Relaxed point defects in Sr2TiO4 (I4/mmm)

Each is one defect in a periodic cell, named by the atoms that it adds and removes. Nearby atoms may have rearranged, and its site needn't be the most stable one. Unless it was free, the lattice is the bulk crystal's, which may come from another functional.

O in place of one Ti atom (O37Sr18Ti8, charge -2), loosely relaxed in r2SCAN:
63
Lattice="-5.8327 -5.8327 -6.2931 -5.8327 5.8327 -6.2931 5.8327 -5.8327 -6.2931" pbc="T T T"
O -5.828 -5.833 -16.566
O -3.837 -7.807 -14.567
O -3.885 -3.868 -14.55
O -7.772 -3.87 -14.537
Sr -2.102 -2.033 -14.455
Sr -1.982 -5.863 -14.412
Sr -9.547 -1.996 -14.424
Sr -5.834 -1.943 -14.395
Sr -5.831 -5.809 -14.292
O -1.95 -7.737 -12.583
O -3.861 -5.815 -12.565
O -5.837 -3.884 -12.555
O -1.944 -3.797 -12.557
O -0.017 -5.758 -12.504
Ti -3.892 -3.887 -12.504
O -7.73 -1.957 -12.52
O -3.939 -1.952 -12.536
Ti -7.799 -0.016 -12.541
Ti -3.905 -0.019 -12.543
O -2.127 0.095 -12.46
Sr -1.791 -9.863 -10.765
Sr -1.956 -5.863 -10.756
Sr -9.884 -1.75 -10.789
Sr -1.788 -1.744 -10.778
Sr -5.837 -1.918 -10.713
O -3.859 -7.786 -10.608
O -0.011 -7.787 -10.582
O -3.935 -3.949 -10.561
O -0.007 -3.648 -10.647
O -7.751 0.021 -10.556
O -4.005 0.011 -10.531
O -5.465 -6.141 -8.551
O -1.873 -5.852 -8.325
O 1.925 -5.858 -8.308
O -1.977 -1.953 -8.267
O -5.846 -1.814 -8.283
O -5.869 1.883 -8.28
Sr -3.902 -3.996 -8.063
Sr -0.023 -3.884 -8.135
Sr -3.884 -0.028 -8.118
Sr 3.845 -3.938 -8.046
O -5.727 4.028 -6.536
O -5.842 -3.795 -6.397
O -3.753 -5.805 -6.316
O -0.014 -5.786 -6.289
O -1.929 -3.859 -6.282
O 1.875 -3.861 -6.306
Ti -5.84 -2.022 -6.308
Ti -1.977 -1.984 -6.291
Ti 1.952 -1.987 -6.272
O -3.895 -1.887 -6.278
O -0.007 -1.897 -6.294
O -1.985 0.022 -6.287
Ti -5.846 1.89 -6.338
O -3.906 2.013 -6.268
Ti -1.955 1.943 -6.222
Sr -0.025 -0.042 -4.566
Sr -4.096 -4.086 -4.505
Sr -0.007 -3.902 -4.453
Sr -3.882 -0.027 -4.459
O -1.933 -1.891 -4.301
O -1.9 1.855 -4.252
O -0.313 -0.559 -0.971

O in place of one Ti atom (O37Sr18Ti8, charge -4), loosely relaxed in r2SCAN:
63
Lattice="-5.8327 -5.8327 -6.2931 -5.8327 5.8327 -6.2931 5.8327 -5.8327 -6.2931" pbc="T T T"
O -5.307 -6.332 -16.503
O -6.349 -5.314 -16.464
O -3.879 -3.9 -14.61
Sr -1.915 -5.822 -14.451
Sr -5.818 -1.926 -14.468
Sr -1.765 -1.778 -14.426
O -3.864 -5.841 -12.651
O -5.841 -3.881 -12.677
O -1.949 -7.738 -12.598
O -1.952 -3.91 -12.602
Ti -3.839 -3.848 -12.632
O -7.734 -1.952 -12.603
O -3.902 -1.952 -12.623
Sr -1.944 -5.814 -10.807
Sr -5.806 -1.955 -10.803
Sr -1.699 -1.699 -10.824
O -3.945 -3.918 -10.661
O 0.004 -7.705 -10.61
O 0.012 -3.956 -10.601
O -7.764 -3.892 -10.637
O -7.705 -0.007 -10.605
O -3.969 0.012 -10.604
O -1.921 -5.831 -8.361
O 1.931 -5.842 -8.357
O -5.838 -1.933 -8.362
O -5.838 1.927 -8.357
O 2.033 -2.038 -8.292
O -1.908 -1.945 -8.322
O -2.079 2.07 -8.299
Sr -0.017 -3.92 -8.164
Sr -3.914 -0.015 -8.164
Sr -4.065 -4.077 -8.13
Sr 4.066 -4.066 -8.111
Sr -4.058 4.05 -8.121
Sr 0.024 -0.03 -7.974
O 0.002 -5.828 -6.372
Ti 1.958 -1.967 -6.377
O -5.84 -0.003 -6.371
O -1.957 0.009 -6.376
Ti -1.95 1.948 -6.401
O -3.774 -5.852 -6.333
Ti -1.977 -5.854 -6.321
Ti 1.98 -5.83 -6.325
O 3.78 -5.82 -6.321
O -1.944 -3.883 -6.326
O 1.909 -3.884 -6.314
O -5.833 -3.784 -6.326
Ti -5.841 -1.987 -6.322
Ti -1.988 -2 -6.339
O 0.007 -1.962 -6.346
O -3.88 -1.906 -6.346
O -3.884 1.891 -6.3
Ti -5.818 1.975 -6.315
O -5.821 3.774 -6.326
Sr 0.002 -0.002 -4.628
Sr -4.119 -4.128 -4.528
Sr -0.029 -3.893 -4.51
Sr 3.772 -3.777 -4.533
Sr -3.886 -0.029 -4.513
Sr -3.768 3.764 -4.528
O -1.929 -1.908 -4.372
O 1.946 -1.949 -4.342
O -0.006 -0.004 -2.366

O in place of one Ti atom (O37Sr18Ti8, charge -6), loosely relaxed in r2SCAN:
63
Lattice="-5.8327 -5.8327 -6.2931 -5.8327 5.8327 -6.2931 5.8327 -5.8327 -6.2931" pbc="T T T"
O -5.825 -5.825 -16.504
O -7.684 -3.966 -14.522
O -3.956 -3.918 -14.521
Sr -2.032 -5.827 -14.395
Sr -1.968 -2.02 -14.356
Sr -5.84 -2.036 -14.341
Sr -5.838 -5.825 -14.217
O -1.919 -3.984 -12.724
O -1.958 -7.731 -12.574
Ti -0.01 -3.899 -12.564
Ti -7.828 -0.034 -12.578
O -3.896 -5.855 -12.487
O -0.004 -2.103 -12.475
O -7.766 -1.975 -12.539
O -3.927 -1.991 -12.48
Ti -3.862 -0.054 -12.529
O -2.062 -0.068 -12.502
O -5.843 0.008 -12.512
O -5.83 -3.887 -12.406
Ti -3.842 -3.91 -12.435
O 0.032 -5.83 -12.304
Sr -1.743 -9.886 -10.774
Sr -1.884 -5.922 -10.708
Sr -5.806 -5.834 -10.738
Sr -1.748 -1.824 -10.737
O -3.377 -3.91 -10.63
Sr -5.895 -1.939 -10.611
O -0.008 -7.881 -10.492
O 0.021 -3.889 -10.485
O -7.837 -0.02 -10.536
O -3.922 0.015 -10.515
O -5.722 -3.87 -9.441
O -1.849 -5.871 -8.276
O 1.873 -5.939 -8.252
O -5.842 1.822 -8.304
O -1.925 -1.962 -8.233
O 1.849 -1.9 -8.212
O -5.857 -1.459 -8.187
Sr -3.888 -3.964 -8.121
Sr 0.018 -3.915 -8.066
Sr -3.839 0.025 -8.088
Sr -4.121 3.971 -8.046
O -5.827 -3.759 -6.374
Ti -5.839 -1.942 -6.371
O -3.905 1.895 -6.438
O -3.801 -5.841 -6.339
O -1.913 -3.915 -6.276
O 1.94 -3.912 -6.279
Ti 1.981 -2.016 -6.255
O -3.89 -1.925 -6.33
Ti -1.969 -2 -6.208
O -0.016 -1.999 -6.181
O -1.949 -0.034 -6.173
Ti -2.006 1.947 -6.183
Sr -4.091 -4.055 -4.501
Sr -0.001 -3.937 -4.424
Sr -3.93 -0.07 -4.405
Sr -4.072 4.026 -4.449
O -2.123 -2.104 -4.293
O 2 -2.017 -4.271
O -2.36 1.944 -4.332
O -0.224 -0.646 -2.308
Sr -1.667 1.5 -1.822

O in place of one Ti atom (O37Sr18Ti8, charge -1, atomic moments summing to 0.9 μB), loosely relaxed in r2SCAN:
63
Lattice="-5.8327 -5.8327 -6.2931 -5.8327 5.8327 -6.2931 5.8327 -5.8327 -6.2931" pbc="T T T"
O -3.846 -7.79 -14.574
O -3.922 -3.909 -14.571
O -7.757 -3.891 -14.546
Sr -2.187 -2.096 -14.464
Sr -1.991 -5.876 -14.403
Sr -9.53 -2.015 -14.43
Sr -5.839 -1.949 -14.387
Sr -5.842 -5.816 -14.304
Ti -0.009 -7.875 -12.592
O -1.949 -7.744 -12.574
O -3.861 -5.821 -12.561
O -1.944 -3.783 -12.566
Ti -7.791 -0.013 -12.551
O -0.008 -5.754 -12.518
O -5.84 -3.917 -12.539
Ti -3.908 -3.903 -12.494
O -7.715 -1.964 -12.529
O -3.963 -1.967 -12.54
Ti -3.904 -0.025 -12.54
O -2.12 0.035 -12.424
Sr -1.961 -5.877 -10.752
Sr -9.807 -1.803 -10.783
Sr -1.869 -1.815 -10.769
O -0.006 -3.609 -10.671
Sr -5.845 -1.906 -10.716
O -3.86 -7.79 -10.608
O -0.011 -7.782 -10.58
O -3.914 -3.937 -10.559
O -7.75 0.02 -10.551
O -4.014 0.009 -10.522
O -0.005 -0.051 -10.32
O -5.353 -6.046 -8.51
O 1.944 -5.857 -8.302
O -1.866 -5.845 -8.321
O -1.979 -1.941 -8.263
O -5.837 -1.83 -8.269
O -5.865 1.988 -8.259
Sr -0.011 -3.886 -8.131
Sr -3.876 -0.026 -8.104
Sr -3.866 -3.96 -8.049
Sr 3.854 -3.949 -8.025
O -5.758 4.22 -6.581
O -5.839 -3.82 -6.372
O -3.75 -5.823 -6.296
O -0.008 -5.783 -6.289
O -1.929 -3.856 -6.272
O 1.899 -3.867 -6.296
Ti -1.972 -1.98 -6.285
Ti 1.952 -1.992 -6.276
O -3.892 -1.905 -6.265
O -0.004 -1.895 -6.301
O -1.995 0.02 -6.276
Ti -5.849 1.877 -6.323
O -3.912 2.06 -6.273
Ti -1.953 1.938 -6.217
Sr -0.02 -0.056 -4.565
Sr -4.048 -4.055 -4.524
Sr 3.994 -4.011 -4.485
Sr -0.006 -3.901 -4.451
Sr -3.887 -0.034 -4.458
O -1.93 -1.888 -4.29
O -1.92 1.867 -4.248
O -0.37 -0.56 -1.115

O in place of one Ti atom (O37Sr18Ti8, charge -3, atomic moments summing to 0.9 μB), loosely relaxed in r2SCAN:
63
Lattice="-5.8327 -5.8327 -6.2931 -5.8327 5.8327 -6.2931 5.8327 -5.8327 -6.2931" pbc="T T T"
O -5.324 -6.318 -16.561
O -3.899 -3.906 -14.613
Sr -1.91 -5.824 -14.454
Sr -5.813 -1.92 -14.462
Sr -1.821 -1.823 -14.407
O -5.837 -3.895 -12.656
O -1.957 -7.738 -12.613
O -3.879 -5.839 -12.647
Ti -3.846 -3.851 -12.623
O -1.954 -3.913 -12.608
O -7.735 -1.961 -12.617
O -3.901 -1.957 -12.613
Sr -1.936 -5.816 -10.805
Sr -5.81 -1.942 -10.797
Sr -1.757 -1.761 -10.838
O -0.008 -7.724 -10.612
O -7.757 -3.904 -10.631
O -3.933 -3.921 -10.647
O 0.012 -3.941 -10.61
O -7.713 -0.013 -10.61
O -3.952 0.013 -10.611
O -0.502 0.493 -10.247
O -1.936 -5.828 -8.351
O 1.932 -5.841 -8.352
O -5.831 -1.939 -8.353
O -5.839 1.934 -8.354
O 1.999 -2.004 -8.308
O -1.915 -1.935 -8.321
O -2.018 2.016 -8.312
Sr -0.016 -3.919 -8.165
Sr -3.921 -0.016 -8.165
Sr -4.01 -4.024 -8.112
Sr 4.023 -4.026 -8.103
Sr -4.014 4.014 -8.102
Sr 0.013 -0.016 -7.978
O 0 -5.831 -6.365
Ti 1.95 -1.957 -6.377
O -5.835 -0.002 -6.361
O -1.946 0.004 -6.365
Ti -1.944 1.944 -6.388
O -3.781 -5.851 -6.324
Ti -1.972 -5.851 -6.32
Ti 1.976 -5.826 -6.325
O 3.783 -5.822 -6.327
O -1.937 -3.879 -6.318
O 1.911 -3.876 -6.329
O -5.837 -3.789 -6.333
Ti -5.842 -1.982 -6.326
Ti -1.983 -1.992 -6.331
O -3.877 -1.915 -6.329
O 0.005 -1.946 -6.346
O -3.874 1.894 -6.315
Ti -5.818 1.974 -6.322
O -5.821 3.782 -6.337
Sr 0 0 -4.615
Sr -4.067 -4.071 -4.544
Sr -0.019 -3.903 -4.507
Sr 3.756 -3.76 -4.537
Sr -3.893 -0.027 -4.51
Sr -3.752 3.751 -4.532
O -1.915 -1.911 -4.356
O 1.932 -1.936 -4.338
O 0.002 -0.009 -2.323

O in place of one Ti atom (O37Sr18Ti8, charge -5, atomic moments summing to 0.9 μB), loosely relaxed in r2SCAN:
63
Lattice="-5.8327 -5.8327 -6.2931 -5.8327 5.8327 -6.2931 5.8327 -5.8327 -6.2931" pbc="T T T"
O -7.697 -3.931 -14.532
O -3.957 -3.906 -14.531
Sr -1.973 -5.842 -14.379
Sr -5.838 -2.01 -14.352
Sr -1.896 -1.929 -14.341
Sr -5.832 -5.821 -14.227
O -1.928 -3.954 -12.718
Ti -0.008 -3.881 -12.587
O -0.007 -2.078 -12.553
O -7.747 -1.983 -12.562
O -9.618 -0.033 -12.577
O -1.96 -7.769 -12.541
O -3.876 -5.853 -12.497
Ti -3.843 -3.905 -12.466
O -3.938 -1.982 -12.545
Ti -7.811 -0.052 -12.523
Ti -3.874 -0.06 -12.514
O -5.843 -0.008 -12.524
O -2.069 -0.05 -12.538
O 0.001 -5.831 -12.397
O -5.834 -3.924 -12.389
Sr -1.747 -9.907 -10.764
Sr -1.901 -5.875 -10.72
Sr -1.757 -1.831 -10.747
O -3.466 -3.821 -10.627
Sr -5.856 -2.043 -10.618
O -0.005 -7.829 -10.503
O 0.007 -3.878 -10.521
O -7.788 -0.055 -10.525
O -3.913 -0.033 -10.519
O -0.001 -0.01 -10.21
O -5.791 -4.125 -9.378
O -1.895 -5.854 -8.277
O 1.889 -5.876 -8.272
O -5.84 1.846 -8.322
O -1.961 -1.977 -8.224
O 1.924 -1.944 -8.216
O -5.839 -1.623 -8.202
Sr -3.909 -4.033 -8.056
Sr 0.001 -3.949 -8.076
Sr -3.875 -0.008 -8.083
Sr 3.991 -4.134 -8.049
Sr -4.02 3.962 -8.043
O -3.908 1.894 -6.435
O -5.834 -3.783 -6.326
Ti -5.835 -1.977 -6.309
O -0.011 -2.009 -6.273
Ti 1.976 -2.02 -6.26
O -3.886 -1.944 -6.256
O -1.929 -3.917 -6.228
O 1.922 -3.913 -6.24
Ti -1.975 -2.013 -6.243
O -1.968 -0.029 -6.212
Ti -2.005 1.935 -6.195
Sr -4.089 -4.076 -4.472
Sr -0.013 -0.14 -4.525
Sr -4.081 4.009 -4.454
Sr 0 -3.945 -4.433
Sr -3.94 -0.031 -4.428
O -1.964 -1.997 -4.271
O 1.923 -1.981 -4.264
O -2.339 1.999 -4.335
O -0.1 -0.344 -2.222

O in place of one Ti atom (O37Sr18Ti8, charge +1, atomic moments summing to 0.8 μB), loosely relaxed in r2SCAN:
63
Lattice="-5.8327 -5.8327 -6.2931 -5.8327 5.8327 -6.2931 5.8327 -5.8327 -6.2931" pbc="T T T"
O -5.813 -5.828 -16.651
O -3.88 -7.776 -14.568
O -7.779 -3.884 -14.569
O -3.915 -3.922 -14.574
Sr -2.112 -2.106 -14.479
Sr -1.972 -9.666 -14.406
Sr -1.971 -5.873 -14.433
Sr -9.648 -1.982 -14.415
Sr -5.867 -1.982 -14.429
Ti 0.002 -7.851 -12.577
O -1.955 -7.698 -12.572
O -3.91 -5.831 -12.564
O -5.841 -3.909 -12.567
O -1.952 -3.855 -12.58
O -7.713 -1.952 -12.574
O -3.908 -1.954 -12.585
O -1.746 -0.079 -12.608
Ti -7.833 -0.012 -12.588
Ti -3.906 -3.922 -12.549
Sr -1.88 -9.767 -10.781
Sr -9.749 -1.888 -10.782
Sr -1.959 -5.858 -10.741
O -0.007 -3.695 -10.664
Sr -5.86 -1.968 -10.745
Sr -1.965 -1.966 -10.744
O -3.693 -0.003 -10.666
O 0.01 -7.733 -10.592
O -3.927 -3.928 -10.562
O -7.734 0.013 -10.597
O -1.85 -5.832 -8.297
O 2.016 -5.839 -8.268
O -5.833 -1.867 -8.294
O -1.948 -1.946 -8.277
O -5.846 2.002 -8.266
Sr -0.023 -3.85 -8.155
Sr -3.848 -0.034 -8.153
Sr -3.903 -3.906 -8.058
Sr -0.004 -0.009 -8.011
O -5.908 4.148 -6.392
O -3.792 -5.852 -6.345
Ti 1.848 -5.858 -6.33
O 0.055 -5.799 -6.266
O -1.928 -3.876 -6.299
O 2.023 -3.903 -6.298
O -5.854 -3.796 -6.324
Ti -1.961 -1.977 -6.288
Ti 1.964 -1.968 -6.273
O -3.88 -1.911 -6.299
O 0.005 -1.933 -6.289
O -1.971 0.014 -6.287
O -5.805 0.054 -6.264
Ti -5.845 1.827 -6.324
Ti -1.954 1.945 -6.274
O -3.917 2.07 -6.296
Sr -3.962 -3.977 -4.525
Sr -0.016 -3.871 -4.458
Sr -3.863 -0.024 -4.458
Sr -0.032 -0.039 -4.512
O -1.936 -1.939 -4.309
O 1.919 -1.93 -4.289
O -1.934 1.919 -4.286
O -0.239 -0.227 -1.948
O -0.315 -0.351 -0.469

Sr in place of one O atom (O35Sr19Ti9, charge +2), loosely relaxed in r2SCAN:
63
Lattice="-5.8327 -5.8327 -6.2931 -5.8327 5.8327 -6.2931 5.8327 -5.8327 -6.2931" pbc="T T T"
O -5.831 -5.541 -17.043
O -3.854 -3.893 -14.582
Sr -5.818 -5.798 -14.46
Sr -5.816 -1.987 -14.46
Sr -1.989 -5.797 -14.412
Sr -9.644 -1.957 -14.388
Sr -1.995 -1.993 -14.413
Sr -0.667 -9.722 -12.575
Ti -3.909 -7.749 -12.588
O -1.967 -7.749 -12.582
O -3.892 -5.843 -12.588
O 0.015 -5.762 -12.569
Ti -7.756 -3.892 -12.588
O -5.82 -3.892 -12.589
Ti -3.882 -3.892 -12.588
O -1.952 -3.892 -12.585
O -7.753 -1.943 -12.589
O -3.892 -1.939 -12.59
Ti -7.726 -0.026 -12.591
O -5.823 -0.036 -12.589
Ti -3.91 -0.035 -12.594
O -1.967 -0.03 -12.585
Sr -1.996 -5.8 -10.763
Sr -9.654 -1.954 -10.788
Sr -1.99 -1.979 -10.766
O -0.002 -8.091 -10.744
Sr -5.814 -5.794 -10.718
Sr -5.813 -1.983 -10.719
O -3.851 -3.889 -10.595
O 0.024 -3.873 -10.598
O -7.761 -0.031 -10.582
O -3.938 -0.027 -10.558
Sr -2.442 1.936 -10.475
Sr 3.41 -3.889 -8.405
O -1.925 -5.857 -8.304
O 1.903 -5.856 -8.321
O -1.928 -1.925 -8.302
O 1.902 -1.924 -8.321
O -5.811 1.925 -8.287
O -1.979 1.94 -8.253
Sr -3.713 -3.889 -8.186
O -5.847 -5.516 -8.136
Sr -0.054 -3.89 -8.133
O -5.843 -2.244 -8.131
Sr -3.819 0.003 -8.093
O -3.847 -5.826 -6.301
O -1.903 -3.891 -6.298
O 1.916 -3.891 -6.294
O -3.848 -1.96 -6.292
Ti -1.894 -1.924 -6.294
O 0.009 -1.913 -6.296
Ti -5.727 -1.672 -6.289
O -1.922 -0.008 -6.293
Ti -5.811 1.941 -6.294
O -3.857 1.943 -6.296
O -5.821 3.812 -6.32
Ti -5.726 5.555 -6.302
Sr -0.064 -3.896 -4.458
Sr -3.812 0.009 -4.492
Sr -3.699 -3.895 -4.402
O -1.925 -1.921 -4.286
O 1.893 -1.926 -4.265
O -1.983 1.943 -4.337

Sr in place of one O atom (O35Sr19Ti9, charge +4), relaxed in r2SCAN:
63
Lattice="-5.8327 -5.8327 -6.2931 -5.8327 5.8327 -6.2931 5.8327 -5.8327 -6.2931" pbc="T T T"
O -7.691 -3.772 -14.715
O -3.893 -7.741 -14.627
O -3.892 -3.924 -14.626
Sr -1.952 -9.632 -14.484
Sr -1.952 -5.833 -14.452
Sr -1.952 -2.033 -14.484
Sr -9.671 -1.967 -14.433
Sr -5.799 -1.96 -14.426
Sr -5.486 -5.833 -14.229
O -1.934 -7.706 -12.658
O -1.935 -3.96 -12.658
Ti -3.881 -7.779 -12.597
O -3.863 -5.833 -12.576
O -0.024 -5.833 -12.571
Ti -7.75 -3.908 -12.648
O -5.807 -3.901 -12.634
Ti -3.881 -3.887 -12.597
O -7.757 -1.958 -12.615
O -3.809 -1.948 -12.572
Ti -3.832 0 -12.559
O -0.011 -9.747 -12.496
O -0.012 -1.92 -12.496
O -9.826 0 -12.4
O -1.791 -0.001 -11.961
Sr -1.951 -9.243 -10.872
Sr -1.952 -2.423 -10.872
Sr -5.825 -5.833 -10.774
Sr -1.936 -5.833 -10.761
Sr -9.577 -2.055 -10.819
Sr -5.819 -1.938 -10.779
O -3.884 -7.729 -10.633
O 0.038 -7.731 -10.623
O -3.885 -3.937 -10.632
O 0.037 -3.935 -10.623
O -7.722 0 -10.645
O -4.092 0 -10.499
Sr -2.014 0.002 -9.527
O -1.858 -2.061 -8.423
O -2.069 -5.833 -8.252
O -5.843 -1.994 -8.276
O -5.843 1.992 -8.276
O 2.234 -5.833 -8.16
Sr -3.837 -3.867 -8.14
Sr 0.032 -3.873 -8.133
Sr -4.309 0 -8.019
O -1.909 0 -6.592
O 0.059 -5.832 -6.388
O -3.868 -1.921 -6.374
Ti -1.917 -1.924 -6.355
O -3.869 1.92 -6.373
Ti -1.897 -5.833 -6.309
O -1.925 -3.875 -6.322
O 2.024 -3.885 -6.28
Ti -5.806 -1.947 -6.301
O 0.025 -1.933 -6.341
Ti -5.806 1.946 -6.301
Sr 0.014 -3.894 -4.485
Sr -3.745 -3.777 -4.525
Sr -3.856 -0.001 -4.454
O -1.946 -1.861 -4.407
O -1.946 1.861 -4.406
O -0.127 0 -1.989
Ti -0.013 0 -0.191

Sr in place of one O atom (O35Sr19Ti9, charge +3, atomic moments summing to 0.9 μB), loosely relaxed in r2SCAN:
63
Lattice="-5.8327 -5.8327 -6.2931 -5.8327 5.8327 -6.2931 5.8327 -5.8327 -6.2931" pbc="T T T"
O -5.878 -5.522 -17.081
O -3.854 -3.894 -14.581
Sr -5.813 -5.807 -14.458
O -7.765 -3.895 -14.514
Sr -5.809 -1.978 -14.458
Sr -1.994 -5.781 -14.419
Sr -2.008 -2.015 -14.419
Sr -9.61 -1.936 -14.376
Sr -0.961 -9.725 -12.567
Ti -3.882 -7.734 -12.592
O -1.956 -7.613 -12.573
O -3.938 -5.836 -12.586
Ti -7.738 -3.891 -12.589
O -5.815 -3.892 -12.586
Ti -3.891 -3.891 -12.588
O -1.933 -3.891 -12.589
O -7.732 -1.927 -12.59
O -3.938 -1.946 -12.592
O -1.956 -0.171 -12.594
Ti -7.703 -0.007 -12.589
Ti -3.882 -0.049 -12.588
O -0.057 -8.167 -10.776
Sr -2.008 -5.766 -10.757
Sr -1.995 -2.002 -10.757
Sr -9.638 -1.937 -10.8
Sr -5.808 -5.809 -10.72
O -7.77 -3.888 -10.664
Sr -5.811 -1.972 -10.72
O -3.854 -3.888 -10.595
O 0.038 -3.832 -10.607
O -7.769 -0.028 -10.594
O -3.935 -0.033 -10.562
Sr -2.49 1.946 -10.366
Sr 3.364 -3.894 -8.515
O -1.924 -5.86 -8.298
O 1.891 -5.861 -8.326
O -1.938 -1.921 -8.29
O 1.902 -1.918 -8.319
O -5.792 1.881 -8.28
Sr -3.754 -3.883 -8.168
O -5.898 -5.438 -8.1
Sr -0.057 -3.89 -8.144
O -5.89 -2.271 -8.088
Sr -3.806 -0.016 -8.081
O -5.737 3.823 -6.369
O -3.872 -5.781 -6.311
O 0.027 -5.779 -6.295
O -1.92 -3.892 -6.296
O 2.144 -3.892 -6.295
O -3.874 -2.004 -6.283
O 0.026 -2.004 -6.3
Ti -1.872 -1.943 -6.297
Ti -5.722 -1.675 -6.275
O -1.901 -0.023 -6.293
Ti -5.793 1.941 -6.297
O -3.84 1.942 -6.297
Ti -5.721 5.558 -6.313
O -5.736 0.06 -6.228
Sr -3.778 -0.007 -4.505
Sr -3.75 -3.9 -4.422
Sr -0.062 -3.893 -4.45
O -1.926 -1.924 -4.294
O 1.884 -1.919 -4.262

Sr in place of one Ti atom (O36Sr19Ti8, charge -2), loosely relaxed in r2SCAN:
63
Lattice="-5.8327 -5.8327 -6.2931 -5.8327 5.8327 -6.2931 5.8327 -5.8327 -6.2931" pbc="T T T"
O -3.848 -3.85 -14.575
O -7.818 -3.844 -14.573
Sr -1.922 -9.74 -14.436
Sr -1.93 -5.842 -14.429
Sr -9.731 -1.933 -14.434
Sr -5.828 -1.933 -14.43
Sr -1.932 -1.928 -14.434
Sr -5.828 -5.836 -14.299
O -1.958 -7.73 -12.582
Ti 0.001 -7.73 -12.584
O -3.885 -5.835 -12.585
O -0.001 -5.837 -12.571
O -5.832 -3.899 -12.585
Ti -3.872 -3.876 -12.587
O -1.958 -3.941 -12.587
O -7.735 -1.961 -12.588
O -3.929 -1.962 -12.583
Ti -7.72 -0.004 -12.586
O -5.831 0 -12.584
Ti -3.94 -0.004 -12.584
Sr 0.005 -0.007 -12.562
Sr -5.828 -5.836 -10.864
Sr -1.933 -5.833 -10.743
Sr -9.721 -1.939 -10.74
Sr -5.838 -1.937 -10.743
Sr -1.927 -1.938 -10.738
O 0.001 -7.729 -10.566
O 0.003 -3.934 -10.568
O -3.846 -3.845 -10.598
O -7.725 -0.004 -10.569
O -3.951 -0.006 -10.567
O -0.016 -0.001 -10.248
O -1.858 -5.84 -8.316
O 1.873 -5.835 -8.315
O -1.985 -1.99 -8.281
O 1.981 -1.987 -8.282
O -5.826 -1.871 -8.314
O -5.833 1.855 -8.317
Sr -3.903 -3.909 -8.141
Sr -0.001 -3.906 -8.135
Sr -3.901 -0.002 -8.133
O -3.661 -5.827 -6.332
O 3.666 -5.832 -6.31
O -1.898 -3.876 -6.289
O 1.904 -3.875 -6.294
O -5.829 -3.673 -6.309
Ti -1.955 -1.964 -6.295
Ti 1.96 -1.964 -6.294
O -3.871 -1.897 -6.293
O 0.002 -1.938 -6.293
O -1.94 -0.003 -6.292
Ti -5.831 1.886 -6.297
O -3.872 1.888 -6.29
Ti -1.956 1.956 -6.295
O -5.826 3.662 -6.33
Sr 0.006 -3.903 -4.451
Sr -3.897 -0.008 -4.454
Sr -3.896 -3.897 -4.446
Sr 3.899 -3.908 -4.443
O -1.982 -1.993 -4.304
O 1.983 -1.988 -4.303
O -1.991 1.986 -4.305
O -0.023 0.015 -2.32

Sr in place of one Ti atom (O36Sr19Ti8, charge -1, atomic moments summing to 0.9 μB), loosely relaxed in r2SCAN:
63
Lattice="-5.8327 -5.8327 -6.2931 -5.8327 5.8327 -6.2931 5.8327 -5.8327 -6.2931" pbc="T T T"
O -3.89 -3.857 -14.535
Sr -1.985 -5.822 -14.435
Sr -5.803 -1.969 -14.373
Sr -1.914 -1.891 -14.4
Sr -5.834 -5.829 -14.319
O -1.954 -7.777 -12.56
Ti -0.024 -7.717 -12.57
O -3.869 -5.84 -12.589
Ti -3.872 -3.865 -12.566
O -1.958 -3.913 -12.558
O -7.827 -1.947 -12.593
O -3.907 -1.949 -12.551
Ti -7.755 0.001 -12.568
O -0.065 -5.837 -12.542
Ti -0.024 -3.955 -12.539
O -5.837 -3.867 -12.541
Ti -3.858 0.001 -12.528
O -2.048 0.004 -12.514
O -5.895 -0.005 -12.423
Sr -1.977 -5.851 -10.765
Sr -5.776 -5.834 -10.792
Sr -5.809 -1.973 -10.753
Sr -1.829 -9.804 -10.748
Sr -1.833 -1.852 -10.743
O -8.215 -0.003 -10.717
O -3.884 -3.87 -10.585
O 0.01 -3.921 -10.552
O -7.848 -3.778 -10.586
O 0.017 -7.71 -10.536
O -3.93 -0.019 -10.542
O 0.018 -0.054 -10.327
O -1.553 -5.824 -8.368
O -1.951 -1.932 -8.26
O -5.864 -1.849 -8.309
O -5.862 1.794 -8.332
O -1.947 1.917 -8.266
O 1.824 -5.828 -8.229
Sr -3.87 -3.591 -8.193
O 1.955 -1.998 -8.243
Sr -3.876 3.565 -8.192
Sr 0.033 -3.861 -8.08
Sr 3.901 -3.946 -8.109
Sr -3.898 0.007 -8.112
O -3.451 -5.843 -7.431
Sr -5.518 -5.836 -6.4
O -5.752 3.66 -6.36
O -1.998 -3.89 -6.299
O -0.003 -1.969 -6.256
Ti 1.959 -1.965 -6.277
O -3.873 -1.799 -6.293
O -3.877 1.799 -6.283
O 1.915 -3.892 -6.241
O -5.723 -3.671 -6.249
Ti -1.956 -1.93 -6.241
O -1.874 -0.001 -6.198
Ti -1.957 1.938 -6.224
Sr 0.01 -3.863 -4.461
Sr -3.928 -3.767 -4.371
Sr -3.901 -0.008 -4.406
Sr -3.949 3.79 -4.368
O -2.012 -2.048 -4.294
O 1.947 -1.966 -4.293
O -0.475 0.016 -2.315
